Relaxed structures from a DFT study of Hf(NEt2)4 adsorbed on α-cristobalite SiO2(101) with 2.4 OSiMe3 and 2.4 OH per nm²

They can include metastable forms and reference structures, such as a clean host or a free molecule. Learned potentials proposed many of the starting structures, and made any amorphous part.

A slab (C28H88HfN4O64Si36), relaxed in r2SCAN+rVV10 with the first 40 atoms held:
221
Lattice="12.8567 0 0 -2.0524 12.6918 0 0 0 36" pbc="T T F"
H 7.08 2.814 5
H 3.353 5.987 5
H -0.375 9.16 5
H 8.755 12.333 5
H 1.73 0.184 5.474
H 10.859 3.357 5.474
H 7.132 6.53 5.474
H 3.405 9.703 5.474
O 5.86 1.102 6.332
O 2.133 4.275 6.332
O 11.262 7.448 6.332
O 7.535 10.621 6.332
Si 6.589 2.542 6.355
Si 2.862 5.715 6.355
Si -0.866 8.888 6.355
Si 8.264 12.061 6.355
Si 2.254 0.294 6.843
O 9.267 0.518 6.773
Si 11.383 3.467 6.843
O 5.539 3.691 6.773
Si 7.656 6.64 6.843
O 1.812 6.864 6.773
Si 3.929 9.813 6.843
O 10.941 10.037 6.773
O 0 2.816 6.898
O 9.129 5.989 6.898
O 5.402 9.162 6.898
O 1.675 12.335 6.898
Si 5.232 0.017 7.345
O 2.383 1.84 7.29
Si 1.505 3.19 7.345
O 11.512 5.013 7.29
Si 10.634 6.363 7.345
O 7.785 8.186 7.29
Si 6.907 9.536 7.345
O 4.058 11.358 7.29
O 7.806 2.577 7.414
O 4.078 5.75 7.414
O 0.351 8.923 7.414
O 9.48 12.096 7.414
Si 9.103 1.725 7.83
Si 5.376 4.892 7.847
Si 1.647 8.067 7.845
O 10.412 2.67 7.866
O 6.682 5.845 7.865
O 2.957 9.013 7.867
Si 10.776 11.234 7.854
O -0.773 12.185 7.866
O 5.304 0.618 8.838
O 1.579 3.8 8.841
O 10.685 6.987 8.837
O 6.907 10.141 8.859
O 8.858 1.134 9.302
O 5.177 4.304 9.337
O 1.408 7.5 9.336
O 10.555 10.645 9.342
O 0.44 1.888 10.218
O 9.515 5.092 10.192
O 2.078 11.419 10.243
Si 4.811 0.194 10.312
Si 1.095 3.363 10.316
Si 10.203 6.553 10.316
O 5.787 8.262 10.281
Si 6.462 9.73 10.363
O 11.054 0.579 10.647
Si 9.568 1.191 10.743
O 3.556 6.943 10.743
O 3.704 1.266 10.787
O 7.319 3.773 10.814
O -0.02 4.412 10.823
Si 5.814 4.353 10.821
Si 2.059 7.538 10.811
O -0.158 10.104 10.781
Si -1.663 10.685 10.829
O 9.111 7.605 10.866
O 5.376 10.761 10.988
Si 12.518 0.907 11.248
O 9.671 2.706 11.308
Si 8.838 4.09 11.269
O 11.444 6.55 11.348
Si 5.036 7.257 11.304
Si 1.33 10.449 11.309
O 6.041 0.238 11.354
O 2.318 3.4 11.371
O 5.867 5.872 11.39
O 2.135 9.045 11.416
O 7.722 9.751 11.372
O -1.588 12.205 11.389
O 8.672 0.301 11.726
Si 3.591 2.504 11.82
O 4.911 3.437 11.789
Si -0.142 5.674 11.828
O 1.176 6.612 11.787
O 10.304 9.777 11.823
Si 8.972 8.86 11.883
Si 5.278 12.109 11.885
O 12.44 1.559 12.727
H 12.126 2.464 12.828
O 8.936 4.711 12.765
O 5.003 7.865 12.81
O 1.328 11.123 12.786
H 1.075 12.049 12.873
H 8.403 5.486 12.969
H 4.464 8.645 12.977
O 3.402 1.878 13.286
O -0.319 5.1 13.319
H 7.549 2.308 13.396
O 8.742 8.309 13.371
O 5.154 11.834 13.469
H 6.534 6.201 13.863
H -0.162 8.078 13.886
H 10.966 7.722 13.973
H 8.011 12.162 14.042
H 5.992 1.822 14.06
H 2.684 9.206 14.134
H 9.983 1.211 14.237
H -1.676 11.926 14.213
C 7.061 1.874 14.272
H 3.594 4.804 14.309
H 6.158 9.713 14.274
H 0.878 3.23 14.446
C -0.941 7.606 14.494
Si 7.76 0.19 14.663
C 9.631 0.264 14.654
H 0.892 1.519 14.824
Si 3.165 2.414 14.847
H 5.074 3.967 14.782
Si -0.49 5.833 14.81
C 7.088 6.396 14.781
Si 7.952 8.051 14.809
H -1.411 10.303 14.869
C 4.009 4.068 15.004
H 7.775 5.568 14.977
H 3.118 10.7 14.953
C 1.33 2.479 15.095
H 7.215 2.568 15.104
H 10.144 4.807 15.138
C 6.781 9.449 15.127
C 2.862 9.653 15.116
H 9.898 11.121 15.103
C 10.978 11.269 15.064
H 1.904 6.334 15.173
H -0.999 8.161 15.431
H 0.77 9.964 15.414
H 7.347 10.338 15.417
H 3.923 0.16 15.534
H 6.349 6.385 15.588
H 3.721 9.152 15.57
H 10.044 0.172 15.663
C 11.083 4.817 15.695
C 1.123 5.817 15.737
H 11.433 3.782 15.767
C 3.925 1.157 15.986
H 3.912 4.479 16.012
H 1.478 4.818 15.969
H 1.357 8.419 15.983
H 6.123 9.192 15.962
C 1.597 9.489 15.95
H 1.06 2.7 16.13
H 4.957 1.405 16.233
H 9.79 7.139 16.227
C 9.152 8.022 16.23
H 9.791 8.906 16.264
H -0.268 12.018 16.264
C 5.111 12.295 16.326
C -1.364 11.89 16.36
H 4.035 12.13 16.365
H 0.286 0.219 16.453
H 5.608 11.374 16.629
H 10.889 5.171 16.709
H 0.995 6.347 16.684
H 3.365 1.087 16.922
H 7.408 0.371 17.068
H 8.568 8.002 17.156
H 9.155 10.863 17.196
H 3.16 7.665 17.334
N 1.636 10.043 17.296
N -1.647 11.141 17.581
H 3.716 10.132 17.664
H 0.078 7.938 17.917
C 9.823 11.252 17.981
C 2.807 9.681 18.089
H 9.559 12.321 18.087
H 0.978 1.568 18.17
H 11.213 8.243 18.163
C 3.031 8.183 18.287
H -0.964 6.65 18.522
Hf 0.157 10.798 18.489
C -0.774 7.724 18.57
H 2.763 12.573 18.664
H 2.186 7.729 18.808
H 2.289 2.533 18.862
H 3.93 8.01 18.885
C 1.427 1.907 19.105
H 2.701 10.144 19.083
H 4.231 1.441 19.194
H 9.701 9.459 19.19
C 9.511 10.53 19.279
N 0.79 12.547 19.321
C 4.201 0.366 19.429
H 8.46 10.67 19.543
H 0.7 2.529 19.632
C 1.833 0.701 19.948
C -0.482 8.154 19.998
H 0.933 0.099 20.139
N -0.149 9.565 20.1
H 10.124 10.903 20.102
H 0.327 7.522 20.398
H 11.492 7.942 20.625
C 4.832 0.137 20.8
H 5.841 0.553 20.838
H 2.174 1.037 20.938
H 2.839 11.76 21.019
C -0.069 10.01 21.484
H 0.041 11.097 21.493
H 4.25 0.607 21.596
H 2.033 9.573 21.763
H -1.016 9.782 22.002
C 1.085 9.399 22.277
H 0.965 8.323 22.409
H 1.146 9.849 23.271

A slab (C28H88HfN4O64Si36), relaxed in r2SCAN+rVV10 with the first 40 atoms held:
221
Lattice="12.8567 0 0 -2.0524 12.6918 0 0 0 36" pbc="T T F"
H 7.08 2.814 5
H 3.353 5.987 5
H -0.375 9.16 5
H 8.755 12.333 5
H 1.73 0.184 5.474
H 10.859 3.357 5.474
H 7.132 6.53 5.474
H 3.405 9.703 5.474
O 5.86 1.102 6.332
O 2.133 4.275 6.332
O 11.262 7.448 6.332
O 7.535 10.621 6.332
Si 6.589 2.542 6.355
Si 2.862 5.715 6.355
Si -0.866 8.888 6.355
Si 8.264 12.061 6.355
Si 2.254 0.294 6.843
O 9.267 0.518 6.773
Si 11.383 3.467 6.843
O 5.539 3.691 6.773
Si 7.656 6.64 6.843
O 1.812 6.864 6.773
Si 3.929 9.813 6.843
O 10.941 10.037 6.773
O 0 2.816 6.898
O 9.129 5.989 6.898
O 5.402 9.162 6.898
O 1.675 12.335 6.898
Si 5.232 0.017 7.345
O 2.383 1.84 7.29
Si 1.505 3.19 7.345
O 11.512 5.013 7.29
Si 10.634 6.363 7.345
O 7.785 8.186 7.29
Si 6.907 9.536 7.345
O 4.058 11.358 7.29
O 7.806 2.577 7.414
O 4.078 5.75 7.414
O 0.351 8.923 7.414
O 9.48 12.096 7.414
Si 9.104 1.721 7.837
Si 5.377 4.892 7.843
Si 1.648 8.07 7.832
O 10.41 2.672 7.866
O 6.682 5.844 7.865
O 2.957 9.015 7.864
Si 10.778 11.234 7.855
O -0.775 12.191 7.865
O 5.257 0.637 8.84
O 10.675 6.996 8.832
O 6.965 10.152 8.842
O 1.5 3.795 8.861
O 8.897 1.112 9.311
O 5.181 4.287 9.323
O 1.423 7.475 9.308
O 10.6 10.629 9.344
O 9.736 4.997 10.224
O 5.975 8.147 10.196
O 2.155 11.362 10.21
Si 4.869 0.142 10.328
O 0.558 1.85 10.329
Si 10.325 6.501 10.328
Si 6.562 9.646 10.322
Si 1.181 3.34 10.384
O 3.691 6.933 10.55
O 11.135 0.581 10.644
O 7.435 3.789 10.63
Si 2.193 7.497 10.722
Si 9.617 1.111 10.753
Si 5.911 4.295 10.764
O -0.083 10.078 10.78
Si -1.599 10.636 10.824
O 5.422 10.611 10.937
O 3.776 1.128 10.991
O 9.204 7.465 10.979
O 0.095 4.301 11.118
Si 8.915 4.031 11.235
O 11.646 6.564 11.247
Si 5.143 7.193 11.207
O 6.181 0.163 11.263
Si 12.586 0.858 11.305
O 2.524 3.4 11.278
O 2.246 8.99 11.345
O 7.826 9.684 11.319
Si 1.428 10.385 11.282
O 9.66 2.605 11.378
O 5.919 5.79 11.39
O -1.542 12.141 11.42
O 8.782 0.121 11.705
O 5.112 3.297 11.739
O 1.397 6.524 11.716
O 10.38 9.697 11.8
Si 5.354 11.966 11.823
Si 3.72 2.486 11.869
Si 0.008 5.723 11.894
Si 9.042 8.793 11.9
O 8.901 4.658 12.728
O 5.036 7.839 12.69
O 12.488 1.451 12.813
H 8.545 5.544 12.844
H 4.661 8.721 12.784
O 1.502 11.008 12.776
H 12.085 2.316 12.936
H 1.053 11.838 12.963
H -0.098 8.645 13.081
O 3.479 2.107 13.413
O 8.747 8.327 13.403
O 5.148 11.581 13.368
O -0.201 5.571 13.486
H 7.92 1.966 13.598
H 6.201 1.684 13.883
H 4.148 5.138 13.899
H 11.229 8.332 13.885
H -1.011 11.817 13.947
C -0.549 8.362 14.033
H 2.512 7.17 14.054
H 7.906 12.507 14.179
C 7.196 1.577 14.319
H 5.517 4.147 14.408
H 1.165 3.883 14.478
H 7.225 5.729 14.53
H 6.279 9.592 14.475
Si 0.126 6.746 14.645
C 4.502 4.455 14.675
H -0.328 9.165 14.741
Si 5.516 12.485 14.727
H 1.839 0.444 14.806
H 11.015 3.807 14.76
H 10.898 2.04 14.901
Si 3.437 2.936 14.862
Si 8.153 8.009 14.921
C -0.722 12.18 14.936
C 1.95 6.933 14.959
H 8.908 5.612 15.078
H 5.687 8.051 15.081
C 7.33 12.276 15.08
H 7.25 2.217 15.204
H 9.484 3.054 15.194
C 7.979 6.175 15.184
C 6.482 8.79 15.185
H 12.261 0.345 15.304
C 10.565 2.987 15.328
C 1.661 3.309 15.262
H 1.102 2.382 15.411
H 2.388 6.042 15.408
H 7.573 11.255 15.38
H -0.012 11.465 15.357
H 4.559 5.018 15.61
H 2.092 7.761 15.661
H 10.349 11.352 15.742
H 3.38 11.846 15.771
C -1.981 12.317 15.784
H 9.728 0.254 15.871
H 5.183 1.609 16.039
H 10.361 8.276 16.039
H 11.09 6.043 16.096
H 9.419 9.761 16.114
C 4.428 11.809 16.077
C 4.139 1.867 16.211
H 1.598 3.878 16.195
H 7.621 6.031 16.209
C -0.698 6.221 16.222
C 9.356 8.674 16.169
H 6.433 9.212 16.192
H 3.574 0.941 16.337
H 4.679 10.767 16.279
H -0.248 5.306 16.61
C 10.952 3.083 16.799
H 12.054 3.063 16.865
H -0.575 6.997 16.983
H -0.969 10.027 17.019
H 4.528 12.37 17.01
N 0.269 0.044 17.164
H 4.085 2.416 17.156
H 10.657 4.071 17.185
H 9.021 8.416 17.178
H 8.438 1.367 17.319
H 8.622 3.101 17.476
H 0.242 12.203 17.483
N 10.415 2.043 17.673
H 8.734 11.305 17.675
C 8.98 2.144 17.882
C -0.756 12.005 17.901
C -0.975 10.498 18.004
H 7.266 12.126 18.229
H 2.093 2.015 18.341
H 7.372 10.364 18.269
C 7.936 11.286 18.424
Hf 12.007 1.077 18.526
H 10.92 10.28 18.474
H -0.185 10.036 18.602
H 1.941 3.712 18.732
H -0.712 12.417 18.924
H 12.04 4.929 18.961
C 1.783 2.699 19.135
C 8.585 2.056 19.35
N 0.375 2.454 19.393
H 7.498 2.08 19.462
H 8.961 1.135 19.803
H 0.703 5.236 19.809
C 8.508 11.345 19.83
H 9.008 2.895 19.908
C -0.301 4.82 19.917
H 9.076 10.42 20.019
N 9.326 12.527 20.038
H 3.736 2.62 20.067
C 2.687 2.502 20.349
C -0.263 3.356 20.343
H 11.559 3.013 20.489
H 7.679 11.342 20.559
H -0.826 5.421 20.662
H 2.552 1.502 20.767
H 2.476 3.229 21.136
H 0.209 3.277 21.335
H -1.176 11.732 21.264
C 9.739 12.677 21.427
H 12.203 0.988 21.566
H 10.411 10.637 21.821
C 10.784 11.66 21.885
H 8.856 12.606 22.083
H -1.785 11.845 22.922

A slab (C28H88HfN4O64Si36), relaxed in r2SCAN+rVV10 with the first 40 atoms held:
221
Lattice="12.8567 0 0 -2.0524 12.6918 0 0 0 36" pbc="T T F"
H 7.08 2.814 5
H 3.353 5.987 5
H -0.375 9.16 5
H 8.755 12.333 5
H 1.73 0.184 5.474
H 10.859 3.357 5.474
H 7.132 6.53 5.474
H 3.405 9.703 5.474
O 5.86 1.102 6.332
O 2.133 4.275 6.332
O 11.262 7.448 6.332
O 7.535 10.621 6.332
Si 6.589 2.542 6.355
Si 2.862 5.715 6.355
Si -0.866 8.888 6.355
Si 8.264 12.061 6.355
Si 2.254 0.294 6.843
O 9.267 0.518 6.773
Si 11.383 3.467 6.843
O 5.539 3.691 6.773
Si 7.656 6.64 6.843
O 1.812 6.864 6.773
Si 3.929 9.813 6.843
O 10.941 10.037 6.773
O 0 2.816 6.898
O 9.129 5.989 6.898
O 5.402 9.162 6.898
O 1.675 12.335 6.898
Si 5.232 0.017 7.345
O 2.383 1.84 7.29
Si 1.505 3.19 7.345
O 11.512 5.013 7.29
Si 10.634 6.363 7.345
O 7.785 8.186 7.29
Si 6.907 9.536 7.345
O 4.058 11.358 7.29
O 7.806 2.577 7.414
O 4.078 5.75 7.414
O 0.351 8.923 7.414
O 9.48 12.096 7.414
Si 9.103 1.724 7.833
Si 5.376 4.893 7.843
Si 1.645 8.066 7.844
O 10.413 2.669 7.865
O 6.682 5.844 7.865
O 2.956 9.012 7.867
Si 10.778 11.234 7.854
O -0.774 12.189 7.866
O 5.263 0.627 8.84
O 1.554 3.803 8.842
O 10.726 6.992 8.828
O 6.907 10.136 8.863
O 8.869 1.144 9.313
O 5.167 4.302 9.328
O 1.4 7.487 9.33
O 10.585 10.634 9.342
O 9.632 5.031 10.155
Si 4.87 0.169 10.336
O 0.556 1.843 10.267
Si 1.156 3.341 10.337
Si 10.272 6.51 10.296
O 5.834 8.225 10.274
O 2.178 11.374 10.279
Si 6.502 9.695 10.371
O 11.116 0.629 10.588
Si 9.612 1.182 10.741
O 7.373 3.791 10.696
O 3.589 6.904 10.656
Si 5.859 4.333 10.787
Si 2.093 7.491 10.785
O 9.144 7.524 10.837
O -0.096 10.114 10.772
Si -1.618 10.65 10.824
O 3.755 1.172 10.936
O 0.028 4.336 10.928
O 5.433 10.705 11.051
Si 8.869 4.085 11.228
O 6.172 0.245 11.28
Si 12.564 0.882 11.259
O 2.436 3.41 11.316
O 11.515 6.531 11.323
Si 5.049 7.218 11.27
O 7.793 9.697 11.342
Si 1.398 10.405 11.321
O 9.661 2.682 11.357
O 5.887 5.84 11.39
O 2.179 8.987 11.412
O -1.59 12.157 11.418
O 8.793 0.22 11.726
O 5.018 3.369 11.76
O 1.245 6.551 11.78
Si 9.028 8.787 11.845
O 10.373 9.687 11.791
Si 3.661 2.499 11.857
Si -0.096 5.651 11.865
Si 5.357 12.093 11.89
O 12.446 1.512 12.747
O 8.886 4.773 12.698
H 12.081 2.397 12.843
H 8.48 5.642 12.794
O 4.943 7.835 12.768
O 1.417 11.036 12.817
H 4.34 8.573 12.903
H 1.128 11.947 12.935
H 7.603 2.271 13.231
O 8.801 8.187 13.316
O 3.421 2.039 13.379
O -0.317 5.175 13.382
O 5.16 11.889 13.472
H 2.908 5.161 13.735
H 5.972 2.001 13.837
H 11.129 8.011 13.876
H 0.036 8.105 13.932
H 6.444 6.349 14.017
C 7.026 1.973 14.11
H 4.583 4.693 14.056
H 6.085 9.6 14.068
H -1.077 11.982 14.117
H 10.011 0.317 14.171
C 3.565 4.665 14.454
C -0.853 7.755 14.471
H 2.727 8.523 14.516
H 0.639 3.224 14.613
H 7.491 10.53 14.556
Si 7.566 0.29 14.694
Si 3.093 2.891 14.783
Si -0.663 5.94 14.828
Si 7.98 8.161 14.764
C 6.891 9.65 14.795
H -1.517 10.399 14.754
H 1.051 1.544 14.919
H 7.206 2.733 14.875
H 9.854 5.086 14.893
C 7.049 6.554 14.901
C -1.334 11.439 15.029
C 9.396 0.396 15.071
H 7.71 5.704 15.086
H 2.735 10.203 15.065
C 1.304 2.573 15.181
C 3.046 9.191 15.324
H 3.564 5.252 15.375
H -0.899 8.321 15.406
H 4.136 9.166 15.373
H 10.589 11.872 15.399
H 9.598 1.378 15.512
C 10.737 5.018 15.527
H 11.015 3.96 15.584
H 1.66 6.21 15.581
H 0.716 11.166 15.604
H 6.356 6.617 15.747
H 6.455 9.806 15.785
H 7.68 12.334 15.784
H 5.195 2.459 16.048
C 0.744 5.824 16.026
H 3.525 12.27 15.996
H 9.809 9.179 16.089
C -0.206 11.555 16.051
C 4.134 2.243 16.176
H 1.1 2.709 16.245
C 9.18 8.292 16.176
C 4.586 12.418 16.201
H -0.023 12.625 16.24
H 4.018 1.167 16.309
H 9.83 7.423 16.255
H 0.938 4.825 16.409
H 10.484 5.342 16.539
H 1.327 8.694 16.487
C 2.424 8.725 16.638
H 4.981 11.472 16.574
H 2.717 7.679 16.822
H 0.503 6.468 16.875
H 6.724 0.464 17.004
H 3.804 2.722 17.102
H 8.615 8.372 17.11
N -0.421 10.848 17.305
H 10.322 10.794 17.393
H 0.162 0.561 17.464
H 4.799 9.539 17.508
N 2.718 9.535 17.815
C -1.679 11.15 17.984
H 11.177 8.131 18.121
C 4.064 9.329 18.301
C -1.901 12.615 18.35
H 3.054 0.386 18.435
H 2.555 12.235 18.456
H 11.743 6.531 18.55
H 4.207 8.261 18.554
Hf 0.866 9.928 18.602
H 2.082 6.257 18.655
H 12.037 0.048 18.835
C -1.219 7.559 18.932
H 11.142 10.552 18.91
C 3.958 0.219 19.024
H 0.923 0.272 19.039
H 4.483 1.172 19.109
N 0.079 8.151 19.203
H 0.676 5.395 19.287
H 4.388 11.245 19.252
C 4.394 10.184 19.511
C 1.483 6.082 19.55
H 9.715 7.145 19.838
H 5.383 9.934 19.896
C 0.945 7.398 20.104
C 10.69 7.546 20.128
H 2.109 5.587 20.296
H 3.662 10.033 20.308
N 1.009 11.015 20.338
H 1.805 8.036 20.361
C 1.574 12.353 20.397
H 10.546 8.558 20.513
H 2.937 0.359 20.897
H 11.07 6.927 20.943
H 2.488 12.34 21.015
H 0.437 7.207 21.061
H -1.566 10.918 21.368
H 0.437 9.477 21.629
C 0.551 10.563 21.645
C -0.78 11.176 22.081
H -0.727 12.264 22.142
H 1.318 10.786 22.404
H -1.075 10.801 23.064

A slab (C12H48O64Si36), relaxed in r2SCAN+rVV10 with the first 40 atoms held:
160
Lattice="12.8567 0 0 -2.0524 12.6918 0 0 0 29" pbc="T T F"
H 7.08 2.814 5
H 3.353 5.987 5
H -0.375 9.16 5
H 8.755 12.333 5
H 1.73 0.184 5.474
H 10.859 3.357 5.474
H 7.132 6.53 5.474
H 3.405 9.703 5.474
O 5.86 1.102 6.332
O 2.133 4.275 6.332
O 11.262 7.448 6.332
O 7.535 10.621 6.332
Si 6.589 2.542 6.355
Si 2.862 5.715 6.355
Si -0.866 8.888 6.355
Si 8.264 12.061 6.355
Si 2.254 0.294 6.843
O 9.267 0.518 6.773
Si 11.383 3.467 6.843
O 5.539 3.691 6.773
Si 7.656 6.64 6.843
O 1.812 6.864 6.773
Si 3.929 9.813 6.843
O 10.941 10.037 6.773
O 0 2.816 6.898
O 9.129 5.989 6.898
O 5.402 9.162 6.898
O 1.675 12.335 6.898
Si 5.232 0.017 7.345
O 2.383 1.84 7.29
Si 1.505 3.19 7.345
O 11.512 5.013 7.29
Si 10.634 6.363 7.345
O 7.785 8.186 7.29
Si 6.907 9.536 7.345
O 4.058 11.358 7.29
O 7.806 2.577 7.414
O 4.078 5.75 7.414
O 0.351 8.923 7.414
O 9.48 12.096 7.414
Si 9.104 1.722 7.835
Si 5.376 4.891 7.847
Si 1.649 8.069 7.839
O 10.41 2.671 7.866
O 6.681 5.844 7.866
O 2.957 9.015 7.865
Si 10.778 11.235 7.854
O -0.774 12.19 7.865
O 5.282 0.634 8.837
O 10.675 7.001 8.828
O 6.938 10.15 8.846
O 1.519 3.801 8.851
O 8.883 1.123 9.311
O 5.18 4.294 9.333
O 1.43 7.486 9.324
O 10.588 10.639 9.344
O 9.631 5.055 10.22
O 2.136 11.393 10.232
Si 4.85 0.175 10.321
O 0.503 1.877 10.302
Si 10.263 6.542 10.319
O 5.9 8.21 10.258
Si 6.522 9.699 10.34
Si 1.133 3.363 10.361
O 11.103 0.579 10.646
O 7.384 3.771 10.716
O 3.644 6.941 10.654
Si 9.603 1.155 10.751
Si 5.869 4.317 10.795
Si 2.145 7.521 10.768
O -0.102 10.098 10.778
Si -1.614 10.664 10.826
O 3.74 1.196 10.895
O 9.15 7.548 10.913
O 5.407 10.701 10.948
O 0.034 4.362 11.006
O 6.126 0.219 11.306
Si 12.556 0.878 11.293
O 9.681 2.661 11.342
O 2.435 3.422 11.315
Si 8.88 4.061 11.257
O 11.556 6.593 11.278
Si 5.111 7.221 11.269
O 7.79 9.75 11.333
Si 1.396 10.418 11.298
O 5.91 5.823 11.395
O 2.21 9.021 11.378
O -1.552 12.174 11.409
O 8.739 0.222 11.733
Si 3.652 2.5 11.847
O 5.018 3.363 11.775
O 1.301 6.578 11.755
O 10.36 9.735 11.806
Si 5.328 12.047 11.848
Si -0.069 5.73 11.868
Si 9.013 8.845 11.878
O 12.453 1.482 12.794
O 8.908 4.674 12.758
O 5.047 7.832 12.771
O 1.433 11.06 12.788
H 12.074 2.359 12.906
H 8.472 5.517 12.913
H 4.67 8.709 12.892
H 1.081 11.947 12.912
O 3.403 1.994 13.352
O -0.296 5.422 13.43
O 8.736 8.339 13.37
H 0.034 8.509 13.412
O 5.15 11.676 13.401
H 7.683 2.11 13.635
H 11.206 8.229 13.848
H 5.994 1.719 13.959
H 3.91 4.962 14.158
C -0.627 8.164 14.212
H 9.904 0.289 14.294
C 7.004 1.667 14.369
H 0.956 3.641 14.397
H 6.917 6.031 14.448
H 6.397 9.859 14.358
H 2.296 6.829 14.483
H 5.278 3.981 14.681
Si -0.135 6.451 14.741
Si 5.455 12.607 14.757
Si 3.203 2.678 14.86
C 4.237 4.229 14.9
Si 8.117 8.139 14.894
H -0.518 8.872 15.037
H 0.857 2.007 15.055
C 1.389 2.959 15.13
H 8.537 5.65 15.07
C 7.698 6.342 15.149
H 5.682 8.453 15.138
C 6.551 9.112 15.136
C 7.279 12.608 15.147
H 7.044 2.297 15.262
C 1.636 6.541 15.304
H 7.667 11.625 15.41
H 2 5.604 15.721
H 10.601 5.69 15.771
H 3.397 11.761 15.808
H 4.206 4.716 15.877
H 9.678 9.764 15.907
H 3.332 0.482 15.988
H 9.526 0.587 15.989
H 4.87 1.338 16.131
C 3.789 1.463 16.137
H 1.208 3.37 16.127
C 11.649 5.723 16.074
H 1.723 7.309 16.079
H 10.285 8.124 16.132
C 9.384 8.733 16.122
H 6.587 9.63 16.096
C 4.439 11.85 16.118
H 7.274 6.228 16.152
H 11.963 4.698 16.282
H 4.798 10.849 16.357
H 11.716 6.291 17.005
H 4.471 12.448 17.031
H 3.499 1.81 17.133
H 8.953 8.713 17.127

The free adsorbate (C16H40HfN4), relaxed in r2SCAN+rVV10:
61
C16H40HfN4
Hf -0.155 0.049 -0.054
C 2.462 -0.434 -3.431
C 1.358 -1.14 -2.649
N 1.283 -0.76 -1.253
C 2.461 -1.077 -0.451
C 2.798 -2.562 -0.356
H 2.36 0.65 -3.341
H 3.454 -0.711 -3.069
H 2.413 -0.701 -4.489
H 0.394 -0.908 -3.11
H 1.483 -2.229 -2.758
H 3.343 -0.521 -0.803
H 2.284 -0.704 0.572
H 1.948 -3.123 0.036
H 3.062 -2.977 -1.331
H 3.649 -2.718 0.309
C 2.653 2.108 2.05
C 1.934 2.271 0.713
N 0.561 1.789 0.729
C -0.384 2.709 1.351
C -0.794 3.873 0.453
H 3.673 2.497 1.996
H 2.701 1.053 2.331
H 2.137 2.641 2.851
H 1.967 3.328 0.412
H 2.486 1.726 -0.059
H 0.024 3.095 2.297
H -1.288 2.154 1.63
H -1.293 3.495 -0.44
H 0.071 4.458 0.136
H -1.479 4.546 0.974
C -2.118 0.367 -3.49
C -1.595 1.109 -2.261
N -1.916 0.481 -0.988
C -3.336 0.441 -0.709
C -3.643 0.071 0.731
H -3.207 0.403 -3.532
H -1.734 0.817 -4.408
H -1.819 -0.683 -3.464
H -1.968 2.147 -2.286
H -0.495 1.196 -2.345
H -3.85 -0.27 -1.374
H -3.776 1.429 -0.93
H -3.203 0.792 1.424
H -4.721 0.056 0.896
H -3.241 -0.911 0.982
C -1.204 -3.007 -0.005
C -0.867 -2.596 1.421
N -0.532 -1.187 1.537
C -0.477 -0.74 2.921
C 0.677 -1.331 3.729
H -2.058 -2.443 -0.388
H -1.45 -4.069 -0.05
H -0.358 -2.834 -0.677
H -1.733 -2.814 2.07
H -0.051 -3.238 1.789
H -1.428 -0.983 3.425
H -0.386 0.35 2.932
H 0.699 -0.907 4.735
H 1.631 -1.11 3.244
H 0.59 -2.414 3.827
